Relaxed point defects in Hf3ZrN4 (P63/mmc)

Each is one defect in a periodic cell, named by the atoms that it adds and removes. Nearby atoms may have rearranged, and its site needn't be the most stable one. Unless it was free, the lattice is the bulk crystal's, which may come from another functional.

One interstitial Ni atom (Hf42N56NiZr14), relaxed in r2SCAN with the lattice free:
113
Lattice="-6.4129 -5.5571 0.0066 -8.026 2.7899 0.0037 0.0133 0.0098 -21.3585" pbc="T T T"
Hf -11.163 -2.877 -21.256
Hf -7.978 -2.778 -21.345
Hf -4.846 -2.65 -21.263
Hf -0.088 -0.062 -21.32
Hf -3.21 -0.007 -21.34
N -9.592 -3.73 -19.963
N -1.63 -0.974 -19.983
N -8.053 -0.912 -20.018
N -4.851 -0.881 -19.951
N -6.42 1.835 -19.952
N -6.43 -3.691 -19.946
N -11.236 -0.924 -19.73
Hf -8.024 -4.632 -18.66
Hf -12.849 -1.854 -18.675
Hf -6.426 -1.859 -18.661
Hf -3.217 -1.853 -18.659
Hf -9.62 -1.847 -18.664
Hf -8.038 0.919 -18.696
Hf -4.829 0.925 -18.655
N -11.237 -2.776 -17.412
N -8.021 -2.785 -17.42
N -4.83 -2.782 -17.414
N -9.636 0.005 -17.418
N -6.437 0.004 -17.43
N -3.214 0 -17.42
N -8.037 2.771 -17.43
Zr -9.635 -3.705 -15.98
Zr -6.425 -3.709 -15.981
Zr -11.242 -0.923 -15.981
Zr -8.034 -0.924 -15.981
Zr -4.825 -0.93 -15.981
Zr -1.61 -0.931 -15.989
Zr -6.43 1.852 -15.985
N -0.012 -0.007 -14.553
N -11.239 -2.778 -14.541
N -8.027 -2.781 -14.547
N -4.821 -2.782 -14.545
N -9.636 0.002 -14.543
N -6.429 0.001 -14.55
N -3.216 -0.001 -14.548
Hf -8.024 -4.632 -13.308
Hf -9.634 -1.853 -13.307
Hf -6.425 -1.852 -13.305
Hf -3.213 -1.86 -13.32
Hf -12.844 -1.846 -13.307
Hf -8.03 0.931 -13.311
Hf -4.824 0.925 -13.312
N -9.63 -3.704 -12.016
N -6.422 -3.709 -12.023
N -11.237 -0.917 -12.02
N -8.029 -0.921 -12.022
N -4.815 -0.927 -12.022
N -1.613 -0.931 -12.023
N -6.426 1.855 -12.026
Hf -11.239 -2.773 -10.689
Hf -8.019 -2.777 -10.691
Hf -4.815 -2.783 -10.693
Hf -9.631 0.001 -10.691
Hf -6.428 0.006 -10.694
Hf -3.215 0.003 -10.695
Hf 0 -0.001 -10.696
N -8.027 -4.633 -9.358
N -3.21 -1.85 -9.363
N -12.835 -1.842 -9.354
N -9.628 -1.849 -9.356
N -6.419 -1.846 -9.359
N -8.031 0.931 -9.359
N -4.814 0.926 -9.362
Hf -9.624 -3.697 -8.065
Hf -6.414 -3.706 -8.076
Hf -11.238 -0.92 -8.068
Hf -8.021 -0.919 -8.069
Hf -4.815 -0.924 -8.069
Hf -1.605 -0.927 -8.074
Hf -6.421 1.861 -8.081
N -11.231 -2.773 -6.835
N -8.019 -2.773 -6.837
N -4.809 -2.775 -6.838
N -9.628 0.007 -6.841
N -6.419 0.008 -6.835
N -3.209 0.003 -6.841
N 0 -0.001 -6.846
Zr -8.024 -4.631 -5.399
Zr -9.626 -1.85 -5.394
Zr -6.413 -1.854 -5.398
Zr -12.842 -1.844 -5.386
Zr -3.208 -1.84 -5.396
Zr -8.026 0.937 -5.399
Zr -4.81 0.932 -5.399
N -11.211 -2.777 -3.962
N -8.045 -2.768 -3.96
N -4.801 -2.751 -3.967
N -9.593 0.034 -3.962
N -6.412 -0.022 -3.954
N -0.015 -0.006 -3.987
N -3.204 0.006 -3.946
Hf -6.452 -3.682 -2.753
Hf -11.185 -0.883 -2.792
Hf -6.42 1.823 -2.765
Hf -9.626 -3.701 -2.673
Hf -8.008 -0.923 -2.685
Hf -4.809 -0.918 -2.672
Hf -1.582 -0.904 -2.688
N -3.192 -1.595 -1.455
N -8.077 -4.636 -1.352
N -9.381 -1.976 -1.435
N -6.429 -1.824 -1.353
Ni -12.918 -1.887 -1.307
N -8.103 0.862 -1.327
N -4.802 0.91 -1.349
N -11.429 -1.041 -0.755
Hf -9.771 -0.091 -0.032
Hf -6.46 0.019 0.003
